Relaxed structures from a DFT study of interstitial Ni at the Lomer edge dislocation in Si (Fd-3m)

They can include metastable forms and reference structures, such as a clean host or a free molecule. Learned potentials proposed many of the starting structures, and made any amorphous part.

The defect in the dipole's cell (NiSi560), relaxed in r2SCAN:
561
Lattice="19.118 -19.3038 -1.9265 19.1181 19.3038 1.9234 0 0 15.3992" pbc="T T T"
Si 19.197 -17.249 -0.002
Si 21.214 -15.867 -0.002
Si 17.388 -15.842 -0.002
Si 15.892 -11.681 -0.001
Si 19.627 -11.742 -0.002
Si 23.47 -11.735 -0.002
Si 12.126 -11.555 -0.001
Si 25.453 -10.376 -0.002
Si 10.194 -10.29 -0.001
Si 14.05 -10.292 -0.001
Si 17.782 -10.321 -0.001
Si 21.551 -10.349 -0.002
Si 8.272 -6.472 -0.001
Si 12.112 -6.471 -0.001
Si 15.822 -6.307 -0.001
Si 19.489 -6.204 -0.002
Si 23.409 -6.202 -0.002
Si 27.348 -6.032 -0.003
Si 31.275 -6.034 -0.002
Si 10.192 -5.237 -0.001
Si 6.489 -5.022 -0.001
Si 13.894 -5.021 -0.001
Si 21.379 -4.893 -0.002
Si 17.563 -4.8 -0.002
Si 25.279 -4.735 -0.003
Si 33.338 -4.739 -0.002
Si 29.314 -4.571 -0.002
Ni 22.299 -2.837 -0.002
Si 9.002 -1.244 -0.001
Si 11.384 -1.244 -0.001
Si 5.41 -0.765 0
Si 14.975 -0.76 -0.002
Si 1.539 -0.709 0
Si 18.853 -0.708 -0.001
Si 35.903 -0.666 -0.003
Si 22.691 -0.592 -0.002
Si 26.673 -0.554 -0.002
Si 31.962 -0.543 -0.003
Si 18.848 -18.593 1.923
Si 17.578 -14.486 1.923
Si 21.394 -14.497 1.923
Si 19.53 -13.108 1.923
Si 23.395 -13.137 1.923
Si 15.825 -12.993 1.924
Si 10.194 -9.01 1.924
Si 14.05 -9.008 1.923
Si 17.781 -8.988 1.926
Si 21.55 -8.958 1.922
Si 25.458 -8.946 1.926
Si 29.314 -8.926 1.922
Si 8.262 -7.746 1.924
Si 12.126 -7.745 1.924
Si 15.894 -7.621 1.924
Si 19.623 -7.565 1.926
Si 23.48 -7.588 1.927
Si 27.378 -7.483 1.922
Si 10.191 -3.992 1.924
Si 6.582 -3.721 1.924
Si 13.802 -3.72 1.924
Si 17.381 -3.451 1.928
Si 25.186 -3.344 1.937
Si 33.466 -3.341 1.923
Si 29.323 -3.109 1.923
Si 8.504 -2.477 1.924
Si 11.88 -2.477 1.925
Si 4.985 -2.098 1.925
Si 15.395 -2.093 1.924
Si 19.187 -2.042 1.937
Si 35.57 -2.019 1.922
Si 27.075 -1.896 1.927
Si 31.573 -1.894 1.923
Si 7.938 1.895 1.924
Si 12.446 1.896 1.924
Si 3.937 2.021 1.925
Si 16.447 2.025 1.923
Si 20.291 2.076 1.927
Si 24.106 2.099 1.92
Si 34.519 2.1 1.922
Si 27.621 2.48 1.922
Si 30.999 2.478 1.923
Si 10.192 3.11 1.924
Si 6.043 3.342 1.924
Si 14.341 3.344 1.924
Si 18.279 3.452 1.928
Si 22.116 3.462 1.923
Si 25.699 3.726 1.924
Si 32.922 3.723 1.922
Si 29.311 3.993 1.922
Si 8.26 7.479 1.924
Si 12.131 7.484 1.924
Si 16.035 7.574 1.925
Si 19.879 7.565 1.924
Si 23.612 7.625 1.923
Si 27.38 7.749 1.923
Si 10.195 8.927 1.924
Si 14.056 8.937 1.924
Si 17.955 8.958 1.924
Si 21.723 8.987 1.923
Si 25.456 9.011 1.923
Si 23.68 12.995 1.923
Si 16.111 13.138 1.924
Si 19.976 13.11 1.924
Si 18.112 14.499 1.924
Si 21.928 14.488 1.923
Si 21.187 -3.433 1.955
Si 23.1 -2.001 1.97
Si 19.197 -17.249 3.848
Si 21.214 -15.867 3.848
Si 17.388 -15.842 3.848
Si 15.891 -11.682 3.849
Si 19.627 -11.741 3.848
Si 23.469 -11.734 3.848
Si 12.126 -11.555 3.848
Si 10.194 -10.29 3.849
Si 14.049 -10.292 3.848
Si 21.55 -10.347 3.848
Si 8.274 -6.471 3.849
Si 12.116 -6.47 3.849
Si 15.828 -6.308 3.849
Si 19.536 -6.192 3.847
Si 23.412 -6.176 3.845
Si 31.277 -6.034 3.848
Si 10.194 -5.237 3.849
Si 6.491 -5.022 3.849
Si 13.9 -5.021 3.848
Si 17.581 -4.813 3.848
Si 21.414 -4.818 3.848
Si 33.339 -4.739 3.848
Si 29.317 -4.571 3.848
Si 9.001 -1.244 3.849
Si 11.383 -1.244 3.849
Si 5.41 -0.765 3.85
Si 14.972 -0.761 3.85
Si 1.539 -0.709 3.85
Si 35.903 -0.666 3.847
Si 26.663 -0.544 3.848
Si 31.961 -0.543 3.847
Si 7.544 0.545 3.849
Si 12.838 0.546 3.849
Si 3.603 0.668 3.85
Si 20.639 0.722 3.845
Si 24.526 0.769 3.847
Si 34.095 0.768 3.847
Si 28.118 1.247 3.847
Si 30.501 1.245 3.847
Si 10.194 4.571 3.849
Si 6.169 4.74 3.849
Si 14.217 4.742 3.849
Si 21.929 4.819 3.848
Si 25.608 5.027 3.848
Si 33.015 5.024 3.847
Si 29.312 5.24 3.847
Si 8.232 6.033 3.85
Si 12.155 6.036 3.849
Si 19.975 6.198 3.849
Si 23.68 6.314 3.848
Si 27.391 6.475 3.848
Si 31.232 6.474 3.847
Si 17.956 10.349 3.849
Si 21.723 10.322 3.848
Si 25.456 10.295 3.848
Si 14.057 10.372 3.849
Si 16.038 11.736 3.849
Si 19.879 11.743 3.849
Si 23.613 11.683 3.848
Si 12.132 11.822 3.849
Si 22.117 15.844 3.848
Si 18.292 15.869 3.849
Si 20.308 17.251 3.848
Si 25.453 -10.376 3.851
Si 17.781 -10.322 3.85
Si 27.36 -6.04 3.851
Si 25.301 -4.747 3.855
Si 18.832 -0.7 3.855
Si 22.705 -0.65 3.861
Si 16.775 0.677 3.852
Si 18.106 4.817 3.853
Si 16.105 6.173 3.851
Si 18.848 -18.593 5.773
Si 17.578 -14.486 5.773
Si 21.394 -14.497 5.773
Si 19.53 -13.108 5.773
Si 23.395 -13.137 5.773
Si 15.824 -12.994 5.774
Si 10.195 -9.01 5.774
Si 14.05 -9.008 5.773
Si 17.783 -8.983 5.773
Si 21.551 -8.955 5.772
Si 25.452 -8.937 5.773
Si 29.315 -8.928 5.774
Si 8.262 -7.746 5.774
Si 12.126 -7.745 5.774
Si 15.894 -7.622 5.773
Si 19.627 -7.56 5.772
Si 23.472 -7.573 5.774
Si 27.379 -7.486 5.775
Si 10.194 -3.992 5.774
Si 6.583 -3.721 5.774
Si 13.805 -3.721 5.774
Si 17.388 -3.458 5.773
Si 21.218 -3.439 5.769
Si 25.164 -3.34 5.773
Si 33.463 -3.341 5.772
Si 29.314 -3.109 5.772
Si 8.505 -2.477 5.774
Si 11.882 -2.477 5.774
Si 4.986 -2.098 5.774
Si 15.401 -2.096 5.773
Si 19.198 -2.052 5.772
Si 23.054 -2.019 5.774
Si 35.569 -2.019 5.772
Si 27.058 -1.893 5.773
Si 31.568 -1.893 5.772
Si 7.938 1.895 5.774
Si 12.447 1.896 5.774
Si 3.937 2.021 5.774
Si 16.445 2.027 5.777
Si 20.305 2.06 5.775
Si 24.104 2.101 5.774
Si 34.52 2.1 5.772
Si 27.622 2.481 5.772
Si 31 2.478 5.772
Si 10.193 3.11 5.774
Si 6.043 3.342 5.774
Si 14.34 3.346 5.775
Si 18.286 3.442 5.775
Si 22.117 3.463 5.774
Si 25.7 3.725 5.773
Si 32.922 3.723 5.772
Si 29.312 3.994 5.772
Si 8.26 7.479 5.776
Si 12.13 7.484 5.774
Si 16.035 7.575 5.775
Si 19.879 7.565 5.773
Si 23.612 7.626 5.773
Si 27.38 7.749 5.773
Si 10.194 8.927 5.774
Si 14.056 8.938 5.775
Si 17.955 8.958 5.774
Si 21.723 8.987 5.773
Si 25.456 9.012 5.773
Si 23.681 12.995 5.773
Si 16.112 13.138 5.774
Si 19.976 13.11 5.773
Si 18.112 14.499 5.773
Si 21.928 14.489 5.773
Si 19.197 -17.249 7.698
Si 21.214 -15.867 7.697
Si 17.388 -15.842 7.698
Si 15.893 -11.68 7.698
Si 19.627 -11.74 7.698
Si 23.469 -11.734 7.697
Si 12.126 -11.555 7.699
Si 25.451 -10.372 7.697
Si 10.194 -10.29 7.699
Si 14.049 -10.292 7.698
Si 17.782 -10.319 7.698
Si 21.551 -10.346 7.697
Si 8.273 -6.471 7.699
Si 12.115 -6.471 7.699
Si 15.826 -6.309 7.698
Si 19.53 -6.194 7.698
Si 23.397 -6.167 7.697
Si 27.352 -6.035 7.697
Si 31.275 -6.033 7.697
Si 10.194 -5.237 7.699
Si 6.49 -5.022 7.699
Si 13.898 -5.022 7.698
Si 17.578 -4.815 7.698
Si 21.394 -4.806 7.698
Si 25.289 -4.739 7.697
Si 33.337 -4.739 7.697
Si 29.313 -4.57 7.697
Si 9.003 -1.244 7.699
Si 11.385 -1.244 7.699
Si 5.41 -0.765 7.699
Si 14.976 -0.764 7.698
Si 1.539 -0.709 7.699
Si 18.849 -0.71 7.698
Si 22.721 -0.665 7.698
Si 35.902 -0.666 7.697
Si 26.664 -0.543 7.697
Si 31.96 -0.543 7.697
Si 7.545 0.544 7.699
Si 12.841 0.545 7.699
Si 3.603 0.668 7.699
Si 16.783 0.67 7.698
Si 20.655 0.713 7.698
Si 24.529 0.767 7.698
Si 34.095 0.767 7.696
Si 28.12 1.247 7.697
Si 30.502 1.246 7.697
Si 10.194 4.571 7.699
Si 6.169 4.74 7.699
Si 14.215 4.744 7.699
Si 18.11 4.812 7.698
Si 21.927 4.82 7.698
Si 25.607 5.026 7.697
Si 33.014 5.023 7.697
Si 29.312 5.24 7.697
Si 8.233 6.032 7.7
Si 12.154 6.037 7.699
Si 16.107 6.171 7.699
Si 19.975 6.199 7.698
Si 23.68 6.313 7.698
Si 27.391 6.474 7.698
Si 31.233 6.474 7.697
Si 17.956 10.349 7.699
Si 21.724 10.323 7.698
Si 25.457 10.296 7.698
Si 14.057 10.372 7.699
Si 16.038 11.736 7.699
Si 19.879 11.743 7.698
Si 23.613 11.683 7.698
Si 12.131 11.822 7.699
Si 22.117 15.844 7.698
Si 18.291 15.869 7.698
Si 20.308 17.251 7.698
Si 18.848 -18.593 9.623
Si 17.578 -14.486 9.622
Si 21.394 -14.497 9.622
Si 19.53 -13.108 9.622
Si 23.395 -13.137 9.622
Si 15.824 -12.994 9.623
Si 10.194 -9.01 9.624
Si 14.05 -9.008 9.623
Si 17.783 -8.983 9.623
Si 21.551 -8.955 9.622
Si 25.452 -8.937 9.621
Si 29.315 -8.928 9.621
Si 8.262 -7.746 9.624
Si 12.126 -7.745 9.624
Si 15.894 -7.621 9.623
Si 19.627 -7.56 9.623
Si 23.472 -7.573 9.62
Si 27.379 -7.486 9.62
Si 10.194 -3.992 9.624
Si 6.583 -3.721 9.624
Si 13.805 -3.721 9.623
Si 17.389 -3.458 9.622
Si 21.218 -3.439 9.626
Si 25.164 -3.34 9.621
Si 33.463 -3.341 9.622
Si 29.314 -3.109 9.622
Si 8.505 -2.477 9.623
Si 11.882 -2.477 9.624
Si 4.986 -2.098 9.624
Si 15.401 -2.096 9.623
Si 19.198 -2.052 9.624
Si 23.054 -2.019 9.621
Si 35.569 -2.019 9.622
Si 27.058 -1.893 9.622
Si 31.568 -1.893 9.622
Si 7.938 1.895 9.624
Si 12.447 1.896 9.623
Si 3.937 2.021 9.624
Si 16.445 2.027 9.62
Si 20.305 2.06 9.621
Si 24.104 2.101 9.622
Si 34.519 2.1 9.621
Si 27.622 2.481 9.621
Si 30.999 2.478 9.623
Si 10.193 3.109 9.623
Si 6.043 3.342 9.623
Si 14.34 3.346 9.622
Si 18.286 3.442 9.622
Si 22.117 3.463 9.623
Si 25.7 3.725 9.622
Si 32.921 3.722 9.622
Si 29.312 3.994 9.622
Si 8.259 7.481 9.624
Si 12.131 7.483 9.624
Si 16.035 7.574 9.622
Si 19.879 7.565 9.623
Si 23.612 7.626 9.622
Si 27.381 7.749 9.622
Si 10.196 8.925 9.624
Si 14.056 8.937 9.623
Si 17.955 8.958 9.624
Si 21.723 8.987 9.622
Si 25.457 9.012 9.622
Si 23.681 12.995 9.623
Si 16.111 13.138 9.624
Si 19.976 13.11 9.623
Si 18.112 14.499 9.623
Si 21.928 14.489 9.623
Si 19.197 -17.249 11.548
Si 21.214 -15.867 11.547
Si 17.388 -15.842 11.547
Si 15.891 -11.682 11.547
Si 19.627 -11.741 11.547
Si 23.469 -11.734 11.547
Si 12.126 -11.555 11.548
Si 25.453 -10.376 11.544
Si 10.194 -10.291 11.548
Si 14.049 -10.292 11.548
Si 17.781 -10.322 11.546
Si 21.55 -10.347 11.546
Si 8.274 -6.471 11.549
Si 12.116 -6.47 11.548
Si 15.828 -6.308 11.548
Si 19.536 -6.192 11.548
Si 23.412 -6.176 11.549
Si 27.36 -6.04 11.544
Si 31.277 -6.034 11.546
Si 10.194 -5.237 11.549
Si 6.49 -5.022 11.549
Si 13.899 -5.022 11.548
Si 17.581 -4.813 11.548
Si 21.414 -4.818 11.547
Si 25.301 -4.747 11.539
Si 33.339 -4.739 11.547
Si 29.317 -4.572 11.546
Si 9.001 -1.244 11.548
Si 11.383 -1.244 11.549
Si 5.41 -0.765 11.549
Si 14.972 -0.761 11.547
Si 1.539 -0.709 11.549
Si 18.832 -0.7 11.541
Si 35.903 -0.666 11.546
Si 22.705 -0.65 11.535
Si 26.663 -0.544 11.547
Si 31.961 -0.543 11.547
Si 7.544 0.545 11.549
Si 12.838 0.546 11.548
Si 3.603 0.668 11.549
Si 16.775 0.677 11.544
Si 24.526 0.769 11.549
Si 34.095 0.768 11.546
Si 28.118 1.247 11.546
Si 30.501 1.245 11.548
Si 10.194 4.57 11.548
Si 6.169 4.74 11.548
Si 14.217 4.742 11.549
Si 18.106 4.817 11.544
Si 21.929 4.819 11.548
Si 25.608 5.027 11.546
Si 33.014 5.024 11.546
Si 29.312 5.24 11.547
Si 8.233 6.032 11.547
Si 12.155 6.035 11.549
Si 16.105 6.173 11.547
Si 19.975 6.198 11.548
Si 23.68 6.314 11.547
Si 27.391 6.475 11.547
Si 31.232 6.474 11.547
Si 17.956 10.349 11.548
Si 21.723 10.322 11.548
Si 25.456 10.295 11.547
Si 14.058 10.372 11.548
Si 16.038 11.736 11.548
Si 19.879 11.743 11.548
Si 23.613 11.683 11.547
Si 12.132 11.822 11.548
Si 22.117 15.844 11.548
Si 18.291 15.869 11.548
Si 20.308 17.251 11.548
Si 20.639 0.722 11.55
Si 21.187 -3.434 13.44
Si 23.1 -2.001 13.426
Si 18.848 -18.593 13.473
Si 17.578 -14.486 13.472
Si 21.394 -14.497 13.472
Si 19.53 -13.108 13.472
Si 23.395 -13.137 13.471
Si 15.824 -12.993 13.473
Si 10.194 -9.01 13.473
Si 14.05 -9.008 13.473
Si 17.781 -8.987 13.471
Si 21.55 -8.958 13.472
Si 25.458 -8.946 13.469
Si 29.314 -8.927 13.472
Si 8.262 -7.746 13.474
Si 12.126 -7.745 13.473
Si 15.894 -7.621 13.473
Si 19.624 -7.565 13.469
Si 23.48 -7.588 13.467
Si 27.378 -7.484 13.472
Si 10.191 -3.992 13.473
Si 6.582 -3.721 13.474
Si 13.802 -3.72 13.473
Si 17.381 -3.451 13.467
Si 25.186 -3.344 13.457
Si 33.466 -3.341 13.472
Si 29.323 -3.109 13.471
Si 8.504 -2.477 13.473
Si 11.88 -2.477 13.474
Si 4.985 -2.098 13.474
Si 15.395 -2.093 13.472
Si 19.187 -2.042 13.459
Si 35.57 -2.019 13.471
Si 27.075 -1.896 13.468
Si 31.573 -1.894 13.472
Si 7.938 1.895 13.473
Si 12.447 1.896 13.473
Si 3.937 2.021 13.474
Si 16.447 2.025 13.474
Si 20.291 2.076 13.469
Si 24.106 2.1 13.476
Si 34.519 2.1 13.471
Si 27.62 2.48 13.471
Si 30.999 2.478 13.472
Si 10.193 3.11 13.473
Si 6.043 3.342 13.473
Si 14.341 3.344 13.474
Si 18.279 3.452 13.469
Si 22.116 3.462 13.473
Si 25.699 3.726 13.471
Si 32.921 3.723 13.472
Si 29.311 3.994 13.472
Si 8.26 7.479 13.472
Si 12.131 7.484 13.473
Si 16.035 7.574 13.473
Si 19.879 7.565 13.473
Si 23.612 7.625 13.472
Si 27.38 7.749 13.472
Si 10.194 8.927 13.473
Si 14.056 8.937 13.473
Si 17.955 8.958 13.473
Si 21.723 8.986 13.472
Si 25.456 9.011 13.472
Si 23.681 12.995 13.472
Si 16.112 13.138 13.473
Si 19.976 13.11 13.473
Si 18.112 14.499 13.473
Si 21.928 14.488 13.473
Si 7.544 0.545 15.398
Si 12.84 0.547 15.398
Si 3.603 0.668 15.399
Si 16.786 0.67 15.398
Si 20.631 0.75 15.397
Si 24.544 0.761 15.398
Si 34.096 0.768 15.396
Si 28.118 1.246 15.396
Si 30.501 1.245 15.397
Si 10.194 4.571 15.398
Si 6.169 4.74 15.398
Si 14.216 4.742 15.398
Si 18.106 4.816 15.398
Si 21.927 4.819 15.398
Si 25.607 5.026 15.397
Si 33.015 5.024 15.397
Si 29.311 5.24 15.397
Si 8.232 6.033 15.398
Si 12.155 6.036 15.398
Si 16.105 6.173 15.398
Si 19.975 6.198 15.398
Si 23.679 6.313 15.397
Si 27.391 6.474 15.397
Si 31.232 6.474 15.397
Si 17.955 10.349 15.398
Si 21.723 10.322 15.397
Si 25.456 10.295 15.397
Si 14.058 10.372 15.398
Si 16.038 11.735 15.398
Si 19.879 11.743 15.398
Si 23.613 11.682 15.397
Si 12.132 11.822 15.398
Si 22.117 15.844 15.398
Si 18.292 15.869 15.398
Si 20.308 17.251 15.398
